Relaxed surfaces of ZnGaLiSi3S3 (Pmc21)

Miller indices refer to the conventional cell with roughly a = 3.8 Å, b = 60.3 Å, c = 6.3 Å. A slab's termination, or an adsorbate's site, needn't be the most stable one. Unless it was free, the lattice is the bulk crystal's, which may come from another functional.

A (001) slab (16 Ga, 16 Li, 48 S, 48 Si and 16 Zn atoms), relaxed in r2SCAN+rVV10 with the first 42 atoms held:
144
Lattice="3.7748 0 0 0 60.1859 0 0 0 27.5538" pbc="T T F"
Si 1.887 22.292 11.34
Si 0 25.633 11.326
Si 1.887 28.969 11.323
Si 0 32.297 11.323
Si 1.887 35.617 11.326
Si 0 38.948 11.32
Zn 1.887 2.174 13.312
Ga 0 52.533 13.259
Zn 1.887 55.802 13.29
Zn 0 59.078 13.306
Zn 0 5.522 13.387
Li 1.887 8.823 13.378
Ga 0 12.268 13.394
Li 1.887 15.544 13.381
Li 1.887 42.341 13.382
Ga 0 45.828 13.389
Li 1.887 49.143 13.391
Ga 0 19.053 13.507
Si 1.887 22.365 13.692
Si 0 25.684 13.677
Si 1.887 29.009 13.674
Si 0 32.341 13.674
Si 1.887 35.68 13.675
Si 0 39.012 13.673
S 0 1.073 14.112
S 1.887 4.349 14.108
S 1.887 11.137 14.1
S 1.887 17.836 14.101
S 1.887 44.686 14.097
S 1.887 51.502 14.092
S 0 54.7 14.137
S 1.887 57.977 14.114
S 0 7.651 14.167
S 0 14.369 14.241
S 0 47.933 14.242
S 0 41.096 14.301
Si 0 21.238 14.462
Si 1.887 24.569 14.467
Si 0 27.889 14.464
Si 1.887 31.217 14.464
Si 0 34.552 14.467
Si 1.887 37.894 14.482
Si 1.887 35.784 6.922
Ga 0 12.377 7.029
Si 1.887 22.677 6.996
Si 1.887 29.298 6.968
Li 1.887 8.926 7.395
Zn 1.887 1.965 7.628
S 0 0.789 7.717
S 1.887 4.238 7.71
S 1.887 11.205 7.705
S 1.887 18.112 7.742
Ga 0 19.442 7.75
Zn 0 5.457 7.77
S 0 7.653 7.787
S 0 14.457 7.967
Si 0 28.357 7.975
Si 0 32.646 8.003
Si 0 34.916 8.003
Si 0 39.11 7.992
S 0 41.166 8.032
Si 0 21.772 8.097
Si 0 26.083 8.054
Si 1.887 37.805 8.109
Li 1.887 15.769 8.178
Si 1.887 24.727 8.233
Si 1.887 31.32 8.202
Zn 0 1.186 10.016
Ga 0 7.763 10.094
Zn 1.887 4.388 10.221
Li 1.887 11.189 10.192
Ga 0 14.37 10.282
Li 1.887 17.989 10.315
Si 0 21.289 10.449
Si 0 27.844 10.426
Si 0 34.504 10.44
Ga 0 41.146 10.372
Si 1.887 37.826 10.526
Si 1.887 24.497 10.586
Si 1.887 31.166 10.564
Li 1.887 44.666 10.726
S 0 5.555 10.838
S 1.887 8.798 10.831
S 1.887 15.602 10.843
S 1.887 55.832 10.785
S 1.887 2.203 10.876
Zn 1.887 58.043 10.916
S 0 59.202 10.927
S 0 12.283 11.047
S 1.887 42.373 10.965
S 1.887 49.097 10.965
S 0 52.54 10.985
S 0 19.188 11.084
S 0 45.961 11.1
Li 1.887 51.346 11.402
Zn 0 54.728 11.366
Ga 0 48.095 11.799
Zn 0 1.354 16.545
Ga 0 7.596 16.491
Zn 1.887 4.417 16.626
Li 1.887 10.974 16.6
Ga 0 14.319 16.625
Li 1.887 44.604 16.578
Zn 1.887 58.046 16.562
Li 1.887 17.786 16.65
Ga 0 40.923 16.688
Si 1.887 24.552 16.847
Li 1.887 51.283 16.779
Si 0 20.889 16.875
Si 0 27.566 16.903
Si 1.887 31.226 16.852
Si 0 34.241 16.904
Si 1.887 37.903 16.881
Si 1.887 22.231 17.044
Si 1.887 28.906 17.023
Si 1.887 35.581 17.015
S 1.887 8.663 17.222
S 1.887 15.49 17.218
S 1.887 42.254 17.167
S 1.887 48.941 17.246
S 1.887 55.86 17.197
S 0 59.18 17.154
S 1.887 2.238 17.345
S 0 5.486 17.301
S 0 52.419 17.435
S 0 12.278 17.467
S 0 18.98 17.577
S 0 45.615 17.558
Zn 0 54.66 17.638
Si 0 32.126 17.945
Si 0 38.857 17.89
Si 0 25.451 17.957
Ga 0 47.854 17.963
Zn 0 58.618 19.37
Li 1.887 42.504 19.454
Ga 0 52.394 19.727
Zn 1.887 55.927 19.743
Ga 0 45.496 19.876
Li 1.887 49.182 20.05
S 0 54.69 20.212
S 0 47.748 20.262
S 1.887 58.091 20.466
S 1.887 44.456 20.713
S 1.887 51.494 20.652

A (031) slab (16 Ga, 16 Li, 48 S, 48 Si and 16 Zn atoms), relaxed in r2SCAN+rVV10 with the first 56 atoms held:
144
Lattice="3.7748 0 0 0 63.0676 0 0 0 25.8501" pbc="T T F"
Li 1.887 11.061 10.793
S 1.887 13.464 10.795
Si 1.887 25.134 10.813
S 1.887 55.528 10.803
Zn 1.887 62.512 11.045
Si 1.887 32.241 11.052
Li 1.887 41.645 11.091
Si 1.887 34.596 11.16
Si 1.887 20.64 11.393
S 0 0.75 11.523
S 0 43.024 11.561
Ga 0 50.077 11.614
Ga 0 7.939 11.785
Si 0 21.952 11.813
S 0 52.408 11.804
S 0 10.196 11.966
Si 0 29.055 12.048
Zn 0 59.391 12.038
Si 0 31.402 12.145
Ga 0 38.333 12.259
Si 0 17.459 12.388
S 1.887 39.672 12.463
S 1.887 60.683 12.48
S 1.887 49.342 12.717
Li 1.887 4.646 12.799
S 1.887 7.069 12.796
Si 1.887 18.767 12.825
Li 1.887 46.882 12.753
Si 1.887 25.875 13.044
Zn 1.887 56.26 13.025
Li 1.887 14.196 13.105
Si 1.887 28.219 13.139
Si 1.887 35.229 13.426
S 0 57.55 13.459
S 0 15.658 13.609
Ga 0 43.718 13.742
Zn 0 1.499 13.794
Si 0 36.534 13.824
S 0 3.763 13.903
S 0 45.981 13.926
Si 0 22.703 14.041
Si 0 25.043 14.133
Zn 0 53.088 14.097
Ga 0 10.87 14.153
Si 0 32.056 14.403
S 1.887 54.423 14.434
S 1.887 12.171 14.488
Zn 1.887 61.349 14.723
S 1.887 0.594 14.833
Si 1.887 33.357 14.824
Li 1.887 40.388 14.777
S 1.887 42.84 14.759
Si 1.887 19.54 15.047
Li 1.887 7.707 15.146
Si 1.887 21.875 15.128
Li 1.887 49.935 15.075
Si 1.887 26.851 6.878
S 0 55.954 7.352
S 0 14.082 7.564
Si 1.887 24.672 7.573
Zn 1.887 54.818 7.613
Si 0 21.023 7.661
Si 0 34.65 7.787
S 0 2.113 7.853
Li 1.887 12.96 7.928
S 0 44.247 7.988
Si 0 23.372 8.103
Si 1.887 33.383 8.199
Zn 0 0.017 8.3
S 1.887 10.464 8.333
Si 0 29.967 8.299
S 1.887 52.674 8.38
Ga 0 42.171 8.516
S 1.887 40.927 8.667
Zn 0 51.509 8.686
S 1.887 61.848 8.714
Si 1.887 31.187 8.821
Ga 0 9.447 8.948
Si 1.887 20.391 8.902
Si 1.887 26.897 9.283
Li 1.887 48.089 9.325
Zn 1.887 59.715 9.329
S 0 49.437 9.403
S 0 7.32 9.538
Si 1.887 18.172 9.511
Li 1.887 5.908 9.604
Ga 0 14.453 9.716
Zn 0 56.275 9.679
Si 0 28.202 9.801
S 0 58.624 9.782
Li 1.887 38.849 9.875
Ga 0 2.589 10.014
Si 0 35.38 10.009
S 0 37.604 10.047
Si 0 16.935 10.085
Ga 0 44.84 10.179
Si 0 23.825 10.421
S 1.887 46.115 10.516
S 1.887 3.799 10.574
Zn 1.887 53.262 10.822
Si 1.887 28.903 15.445
S 0 51.238 15.369
S 0 9.068 15.469
S 0 60.462 15.682
Ga 0 16.234 15.94
Si 0 30.244 15.889
S 0 39.389 15.861
Zn 0 58.061 15.879
Ga 0 4.263 16.092
Si 0 18.66 16.104
Si 0 37.127 16.123
Ga 0 46.451 16.236
S 1.887 47.836 16.309
S 1.887 5.593 16.421
Si 0 25.796 16.409
Zn 1.887 55.115 16.826
Li 1.887 12.906 16.864
S 1.887 15.353 16.858
Si 1.887 27.06 16.888
S 1.887 57.4 16.885
Si 1.887 34.305 17.082
Zn 1.887 1.33 17.162
Li 1.887 43.698 17.165
Si 1.887 36.647 17.437
Si 1.887 22.38 17.54
Si 0 23.713 17.451
Si 0 33.009 17.547
S 0 2.605 17.589
Ga 0 52.016 17.553
Zn 0 61.689 17.618
Ga 0 9.87 17.749
S 0 44.857 17.694
Ga 0 40.486 17.788
S 0 54.246 17.779
S 0 12.035 17.991
Si 0 19.905 18.044
Si 0 30.807 18.199
Li 1.887 48.956 18.318
Li 1.887 6.664 18.446
S 1.887 62.505 18.496
S 1.887 51.207 18.633
S 1.887 8.901 18.693
S 1.887 41.317 18.675
Si 1.887 20.692 19.181

A (051) slab (32 Ga, 32 Li, 96 S, 96 Si and 32 Zn atoms), relaxed in r2SCAN+rVV10 with the first 110 atoms held:
288
Lattice="7.5496 0 0 0 67.8894 0 0 0 25.2304" pbc="T T F"
Si 0 21.745 10.539
Si 3.775 21.745 10.539
S 1.887 48.147 10.518
S 5.662 48.147 10.518
Zn 0 66.946 10.533
Zn 3.775 66.946 10.533
Si 1.887 28.148 10.738
Si 5.662 28.148 10.738
S 0 54.627 10.721
S 3.775 54.627 10.721
Li 1.887 5.406 10.766
Li 5.662 5.406 10.766
Ga 0 52.3 10.946
Ga 3.775 52.3 10.946
S 0 6.873 10.96
S 3.775 6.873 10.96
S 1.887 13.21 11.037
S 5.662 13.21 11.037
Si 1.887 25.824 11.058
Si 5.662 25.824 11.058
Zn 1.887 58.635 11.242
Zn 5.662 58.635 11.242
Si 0 32.148 11.304
Si 3.775 32.148 11.304
S 0 59.981 11.442
S 3.775 59.981 11.442
Li 1.887 10.845 11.459
Li 5.662 10.845 11.459
Si 1.887 33.503 11.489
Si 5.662 33.503 11.489
S 0 39.736 11.591
S 3.775 39.736 11.591
S 1.887 66.239 11.714
S 5.662 66.239 11.714
Si 0 17.424 11.898
Si 3.775 17.424 11.898
Li 1.887 43.907 11.92
Li 5.662 43.907 11.92
Si 0 37.598 11.999
Si 3.775 37.598 11.999
Zn 1.887 63.943 12.015
Zn 5.662 63.943 12.015
Si 1.887 18.789 12.098
Si 5.662 18.789 12.098
S 0 45.348 12.139
S 3.775 45.348 12.139
Ga 0 2.34 12.218
Ga 3.775 2.34 12.218
S 1.887 51.771 12.161
S 5.662 51.771 12.161
Si 0 25.197 12.277
Si 3.775 25.197 12.277
S 1.887 3.639 12.479
S 5.662 3.639 12.479
Si 0 22.878 12.599
Si 3.775 22.878 12.599
Li 1.887 49.356 12.631
Li 5.662 49.356 12.631
S 0 10.201 12.766
S 3.775 10.201 12.766
Si 1.887 29.199 12.84
Si 5.662 29.199 12.84
Zn 0 55.701 12.858
Zn 3.775 55.701 12.858
Ga 0 7.947 12.987
Ga 3.775 7.947 12.987
Si 0 30.558 13.023
Si 3.775 30.558 13.023
S 1.887 57.075 12.954
S 5.662 57.075 12.954
Li 1.887 14.339 13.181
Li 5.662 14.339 13.181
Si 1.887 36.982 13.233
Si 5.662 36.982 13.233
S 0 63.337 13.233
S 3.775 63.337 13.233
S 0 15.867 13.419
S 3.775 15.867 13.419
Si 1.887 34.645 13.543
Si 5.662 34.645 13.543
Zn 0 61.03 13.528
Zn 3.775 61.03 13.528
S 1.887 42.208 13.619
S 5.662 42.208 13.619
Ga 0 40.854 13.655
Ga 3.775 40.854 13.655
Si 1.887 22.255 13.816
Si 5.662 22.255 13.816
Zn 1.887 67.345 13.758
Zn 5.662 67.345 13.758
S 0 48.676 13.945
S 3.775 48.676 13.945
S 0 0.825 13.999
S 3.775 0.825 13.999
S 1.887 7.27 14.136
S 5.662 7.27 14.136
Si 1.887 19.942 14.149
Si 5.662 19.942 14.149
Ga 0 46.416 14.163
Ga 3.775 46.416 14.163
Si 0 26.245 14.382
Si 3.775 26.245 14.382
Li 1.887 52.771 14.377
Li 5.662 52.771 14.377
S 0 54.176 14.534
S 3.775 54.176 14.534
Li 1.887 4.885 14.566
Li 5.662 4.885 14.566
Si 1.887 27.607 14.563
Si 5.662 27.607 14.563
Si 0.002 21.279 6.882
S 0 7.422 7.224
S 3.775 7.419 7.224
S 1.888 54.402 7.275
S 5.663 54.38 7.277
Si 7.547 27.59 7.369
Si 3.772 27.573 7.478
Si 1.229 34.242 7.469
Si 6.301 34.237 7.482
S 3.778 60.643 7.547
S 7.547 60.643 7.547
S 0 13.094 7.732
S 3.775 13.221 7.726
Zn 0.008 53.287 7.754
Zn 3.768 53.288 7.754
S 1.879 39.343 7.927
S 5.663 39.342 7.928
Si 1.864 26.391 8.016
Si 5.677 26.393 8.018
Ga 0 5.512 8.13
Ga 3.775 5.508 8.128
Li 1.921 11.924 8.071
Li 5.628 11.924 8.07
Si 1.229 19.687 8.225
Si 6.32 19.687 8.222
Li 1.895 47.026 8.245
Si 1.769 32.236 8.401
Si 5.762 32.222 8.398
S 7.428 45.893 8.374
Zn 3.776 58.647 8.4
Zn 7.548 58.647 8.4
S 0 66.018 8.403
S 3.775 66.018 8.403
S 1.887 4.282 8.538
S 5.663 4.282 8.538
Ga 3.771 38.183 8.479
Ga 7.546 38.178 8.504
S 3.873 45.83 8.458
Si 3.768 22.982 8.56
Si 7.547 23.04 8.649
Zn 1.887 64.828 8.791
Zn 5.662 64.828 8.791
Si 1.779 17.573 8.923
Si 5.774 17.575 8.926
Ga 7.542 43.75 8.892
S 0.021 51.322 8.896
S 3.755 51.322 8.896
Si 1.937 24.347 9.005
Si 5.601 24.345 9.003
Li 1.887 1.934 9.089
Li 5.662 1.934 9.089
Si 3.767 31.216 9.117
Si 7.542 30.994 9.202
S 1.887 57.566 9.155
S 5.662 57.561 9.156
Ga 0 8.488 9.256
Ga 3.775 8.48 9.259
S 1.891 9.759 9.347
S 5.659 9.759 9.347
Li 5.663 50.131 9.261
Zn 5.662 55.243 9.433
Zn 1.887 55.251 9.437
Si 0.003 28.681 9.458
Si 3.774 28.83 9.459
Ga 3.756 43.915 9.51
Zn 0 61.502 9.612
Zn 3.775 61.502 9.612
Si 3.776 16.554 9.661
Si 1.854 34.985 9.657
Si 5.677 34.992 9.664
S 1.866 42.758 9.701
S 5.658 42.764 9.694
Ga 0 13.856 9.776
Ga 3.775 13.929 9.785
Si 0.001 16.327 9.771
Li 1.888 50.39 9.798
Si 3.763 36.326 9.938
Si 7.543 36.35 10.009
S 1.887 62.904 9.977
S 5.662 62.905 9.977
S 0 1.323 10.246
S 3.775 1.324 10.246
Li 1.888 40.355 10.224
Li 5.658 40.368 10.224
Si 1.889 20.361 10.387
Si 5.663 20.361 10.385
Ga 7.499 46.822 10.488
Ga 3.816 46.881 10.511
S 1.887 60.395 14.707
S 5.662 60.391 14.708
S 1.887 12.518 14.806
S 5.661 12.518 14.806
Si 0.013 34.001 14.834
Ga -0.001 11.117 14.907
Ga 3.774 11.116 14.906
Si 3.816 33.979 14.859
Si 0.015 31.641 15.123
Zn 1.888 57.925 15.137
Zn 5.662 57.912 15.14
Si 4.169 31.619 15.182
S 1.887 45.617 15.237
S 5.66 45.66 15.245
Si 0.005 19.284 15.373
Si 3.777 19.28 15.373
Si 1.748 38.014 15.414
Si 5.512 37.954 15.364
Zn 0 64.154 15.367
Zn 3.775 64.154 15.367
S 1.887 65.67 15.426
S 5.662 65.67 15.426
Si 3.678 39.344 15.519
Si 7.394 39.327 15.512
Ga 0.008 16.879 15.567
Ga 3.782 16.879 15.576
Si 2.088 30.843 15.749
S 0 4.224 15.761
S 3.775 4.224 15.761
Li 1.845 43.218 15.854
Li 5.631 43.366 15.909
Si 1.771 23.34 15.957
S 1.888 51.037 16.028
S 5.662 50.977 15.993
Si 5.552 23.446 16.051
Ga 0.056 49.675 16.122
Ga 3.72 49.681 16.132
Zn 0 1.985 16.196
Zn 3.775 1.985 16.195
Si 3.606 24.816 16.238
Si 7.498 24.831 16.189
Li 1.887 8.642 16.261
Li 5.661 8.642 16.261
S 0.002 57.577 16.339
S 3.773 57.576 16.339
Zn 1.887 61.79 16.448
Zn 5.662 61.788 16.446
Si 5.197 35.924 16.475
Si 1.431 35.951 16.472
Si 2.172 28.713 16.627
Ga 0.037 55.265 16.565
Ga 3.738 55.264 16.565
S -0.001 9.842 16.667
S 3.774 9.842 16.668
Li 1.898 13.812 16.677
Li 5.672 13.814 16.676
S 1.894 16.125 16.698
S 5.67 16.127 16.697
Si 5.942 30.996 16.737
Si 6.106 28.488 16.762
Zn 1.887 67.29 16.81
Zn 5.662 67.29 16.81
Si 0.077 20.926 17.02
Si 3.832 20.916 17.026
Si 4.457 40.92 17.015
Si 3.34 34.731 17.109
Si 7.133 34.744 17.096
Si 6.735 40.878 17.077
Li 1.888 47.023 17.249
S 3.775 62.842 17.197
S 7.549 62.842 17.197
Si 0.596 26.957 17.275
S 7.539 42.736 17.308
S 3.69 42.776 17.324
Li 5.662 47.051 17.251
Ga 0 5.728 17.363
Ga 3.775 5.728 17.363
S 1.887 1.404 17.493
S 5.662 1.404 17.493
Si 4.049 27.654 17.45
S 1.887 54.682 17.741
S 5.662 54.77 17.749
S 0.007 48.25 17.778
S 3.768 48.25 17.782
Li 5.668 52.456 17.812
Si 5.713 21.944 17.88
Si 1.941 21.966 17.9
S 1.887 6.609 18.185
S 5.662 6.609 18.185
Si 2.775 25.92 18.263

A (051) slab (32 Ga, 32 Li, 96 S, 96 Si and 32 Zn atoms), relaxed in r2SCAN+rVV10 with the first 110 atoms held:
288
Lattice="7.5496 0 0 0 67.8894 0 0 0 25.2304" pbc="T T F"
Si 0 21.745 10.539
Si 3.775 21.745 10.539
S 1.887 48.147 10.518
S 5.662 48.147 10.518
Zn 0 66.946 10.533
Zn 3.775 66.946 10.533
Si 1.887 28.148 10.738
Si 5.662 28.148 10.738
S 0 54.627 10.721
S 3.775 54.627 10.721
Li 1.887 5.406 10.766
Li 5.662 5.406 10.766
Ga 0 52.3 10.946
Ga 3.775 52.3 10.946
S 0 6.873 10.96
S 3.775 6.873 10.96
S 1.887 13.21 11.037
S 5.662 13.21 11.037
Si 1.887 25.824 11.058
Si 5.662 25.824 11.058
Zn 1.887 58.635 11.242
Zn 5.662 58.635 11.242
Si 0 32.148 11.304
Si 3.775 32.148 11.304
S 0 59.981 11.442
S 3.775 59.981 11.442
Li 1.887 10.845 11.459
Li 5.662 10.845 11.459
Si 1.887 33.503 11.489
Si 5.662 33.503 11.489
S 0 39.736 11.591
S 3.775 39.736 11.591
S 1.887 66.239 11.714
S 5.662 66.239 11.714
Si 0 17.424 11.898
Si 3.775 17.424 11.898
Li 1.887 43.907 11.92
Li 5.662 43.907 11.92
Si 0 37.598 11.999
Si 3.775 37.598 11.999
Zn 1.887 63.943 12.015
Zn 5.662 63.943 12.015
Si 1.887 18.789 12.098
Si 5.662 18.789 12.098
S 0 45.348 12.139
S 3.775 45.348 12.139
Ga 0 2.34 12.218
Ga 3.775 2.34 12.218
S 1.887 51.771 12.161
S 5.662 51.771 12.161
Si 0 25.197 12.277
Si 3.775 25.197 12.277
S 1.887 3.639 12.479
S 5.662 3.639 12.479
Si 0 22.878 12.599
Si 3.775 22.878 12.599
Li 1.887 49.356 12.631
Li 5.662 49.356 12.631
S 0 10.201 12.766
S 3.775 10.201 12.766
Si 1.887 29.199 12.84
Si 5.662 29.199 12.84
Zn 0 55.701 12.858
Zn 3.775 55.701 12.858
Ga 0 7.947 12.987
Ga 3.775 7.947 12.987
Si 0 30.558 13.023
Si 3.775 30.558 13.023
S 1.887 57.075 12.954
S 5.662 57.075 12.954
Li 1.887 14.339 13.181
Li 5.662 14.339 13.181
Si 1.887 36.982 13.233
Si 5.662 36.982 13.233
S 0 63.337 13.233
S 3.775 63.337 13.233
S 0 15.867 13.419
S 3.775 15.867 13.419
Si 1.887 34.645 13.543
Si 5.662 34.645 13.543
Zn 0 61.03 13.528
Zn 3.775 61.03 13.528
S 1.887 42.208 13.619
S 5.662 42.208 13.619
Ga 0 40.854 13.655
Ga 3.775 40.854 13.655
Si 1.887 22.255 13.816
Si 5.662 22.255 13.816
Zn 1.887 67.345 13.758
Zn 5.662 67.345 13.758
S 0 48.676 13.945
S 3.775 48.676 13.945
S 0 0.825 13.999
S 3.775 0.825 13.999
S 1.887 7.27 14.136
S 5.662 7.27 14.136
Si 1.887 19.942 14.149
Si 5.662 19.942 14.149
Ga 0 46.416 14.163
Ga 3.775 46.416 14.163
Si 0 26.245 14.382
Si 3.775 26.245 14.382
Li 1.887 52.771 14.377
Li 5.662 52.771 14.377
S 0 54.176 14.534
S 3.775 54.176 14.534
Li 1.887 4.885 14.566
Li 5.662 4.885 14.566
Si 1.887 27.607 14.563
Si 5.662 27.607 14.563
Si 0.001 21.274 6.878
S 0 7.421 7.224
S 3.775 7.418 7.223
S 1.888 54.406 7.274
S 5.663 54.389 7.274
Si 7.548 27.622 7.359
Si 3.776 27.585 7.465
Si 1.227 34.24 7.474
Si 6.301 34.235 7.487
S 3.777 60.641 7.547
S 7.547 60.641 7.547
S 0 13.094 7.731
S 3.775 13.218 7.723
Zn 0.007 53.286 7.748
Zn 3.769 53.287 7.747
S 1.88 39.349 7.926
S 5.664 39.347 7.926
Si 1.862 26.415 7.984
Si 5.685 26.416 7.994
Ga 0.002 5.506 8.124
Ga 3.776 5.503 8.122
Li 1.921 11.912 8.063
Li 5.628 11.912 8.063
Si 1.23 19.687 8.225
Si 6.318 19.687 8.222
Li 1.882 46.996 8.226
S 7.426 45.914 8.348
Si 1.768 32.234 8.4
Si 5.76 32.221 8.397
Ga 7.53 43.622 8.443
S 3.874 45.82 8.436
Zn 3.776 58.644 8.4
Zn 7.548 58.644 8.4
S 0 66.018 8.403
S 3.775 66.018 8.403
S 1.888 4.281 8.535
S 5.664 4.281 8.535
Ga 3.772 38.201 8.487
Ga 7.547 38.198 8.51
Si 7.549 23.035 8.642
Si 3.771 23.051 8.618
Zn 1.887 64.827 8.791
Zn 5.662 64.827 8.791
Si 1.779 17.572 8.924
Si 5.771 17.572 8.925
S 0.009 51.33 8.896
S 3.771 51.331 8.895
Si 1.909 24.374 8.99
Si 5.632 24.367 8.99
Li 1.887 1.931 9.087
Li 5.662 1.932 9.087
Si 3.765 31.215 9.118
Li 5.665 50.052 9.147
Si 7.54 30.996 9.203
S 1.887 57.566 9.159
S 5.662 57.561 9.159
Ga -0.001 8.483 9.255
Ga 3.774 8.477 9.258
S 1.89 9.758 9.348
S 5.658 9.758 9.348
Ga 3.744 43.826 9.33
Zn 1.887 55.245 9.435
Zn 5.662 55.237 9.431
Si 0.001 28.686 9.466
Si 3.773 28.831 9.46
Zn 0 61.501 9.609
Zn 3.775 61.501 9.609
Si 3.776 16.551 9.661
Si 1.856 34.99 9.661
Si 5.678 34.998 9.668
S 1.855 42.795 9.736
S 5.644 42.795 9.723
Li 1.891 50.349 9.73
Ga 0 13.849 9.777
Ga 3.775 13.924 9.783
Si 0 16.328 9.769
Si 3.764 36.335 9.935
Si 7.544 36.358 10.005
S 1.887 62.904 9.977
S 5.662 62.904 9.978
S 0 1.324 10.246
S 3.775 1.324 10.246
Li 1.902 40.437 10.21
Li 5.644 40.443 10.21
Si 1.887 20.365 10.385
Si 5.663 20.365 10.384
Ga 7.494 46.779 10.438
Ga 3.816 46.862 10.493
S 1.887 60.394 14.71
S 5.662 60.391 14.71
S 1.885 12.521 14.803
S 5.66 12.521 14.803
Si 0.013 33.997 14.831
Ga 3.772 11.117 14.904
Ga 7.547 11.118 14.905
Si 3.813 33.977 14.857
Si 0.004 31.637 15.127
Zn 1.887 57.928 15.132
Zn 5.662 57.917 15.136
Si 4.156 31.614 15.183
S 1.887 45.637 15.264
S 5.659 45.685 15.273
Si 0.004 19.285 15.371
Si 3.777 19.285 15.371
Si 1.762 38.017 15.416
Si 5.524 37.955 15.365
Zn 3.774 64.157 15.366
Zn 7.549 64.157 15.366
S 1.887 65.671 15.427
S 5.661 65.671 15.427
Si 3.687 39.343 15.522
Si 7.407 39.324 15.514
Ga 0.01 16.881 15.57
Ga 3.782 16.883 15.577
S 0 4.224 15.761
S 3.775 4.224 15.761
Si 2.075 30.834 15.758
Li 1.847 43.248 15.839
Li 5.63 43.394 15.895
Si 1.772 23.333 15.962
S 5.662 50.988 15.992
S 1.887 51.051 16.033
Si 5.549 23.441 16.059
Ga 0.054 49.682 16.096
Ga 3.721 49.686 16.104
Zn 0 1.983 16.196
Zn 3.774 1.983 16.196
Si 3.602 24.812 16.236
Si 7.496 24.821 16.183
Li 1.886 8.643 16.263
Li 5.66 8.643 16.263
S 0.003 57.576 16.341
S 3.772 57.576 16.341
Zn 1.885 61.793 16.448
Zn 5.66 61.791 16.446
Si 5.234 35.931 16.485
Si 1.472 35.958 16.481
Si 2.168 28.699 16.636
Ga 0.027 55.268 16.556
Ga 3.748 55.267 16.556
S 3.773 9.848 16.668
S 7.547 9.846 16.667
Li 1.924 13.809 16.677
Li 5.696 13.813 16.676
S 1.895 16.124 16.697
S 5.67 16.127 16.696
Si 5.928 30.995 16.739
Si 6.099 28.488 16.759
Zn 1.887 67.291 16.812
Zn 5.662 67.291 16.812
Si 0.084 20.927 17.019
Si 3.833 20.916 17.031
Si 4.452 40.934 17.009
Si 6.739 40.902 17.048
Si 3.377 34.736 17.114
Si 7.17 34.751 17.096
S 3.774 62.844 17.196
S 7.548 62.844 17.196
Si 0.572 26.962 17.263
S 7.543 42.748 17.313
S 3.689 42.784 17.327
Li 1.887 47.049 17.252
Li 5.662 47.078 17.258
Ga -0.001 5.725 17.364
Ga 3.774 5.725 17.364
Si 4.051 27.636 17.446
S 1.887 1.405 17.493
S 5.662 1.405 17.493
S 1.887 54.676 17.729
S 0.008 48.294 17.793
S 3.766 48.293 17.795
Li 5.666 52.445 17.819
S 5.662 54.766 17.752
Si 5.72 21.937 17.878
Si 1.944 21.962 17.909
S 1.887 6.609 18.184
S 5.661 6.609 18.184
Si 2.764 25.909 18.256
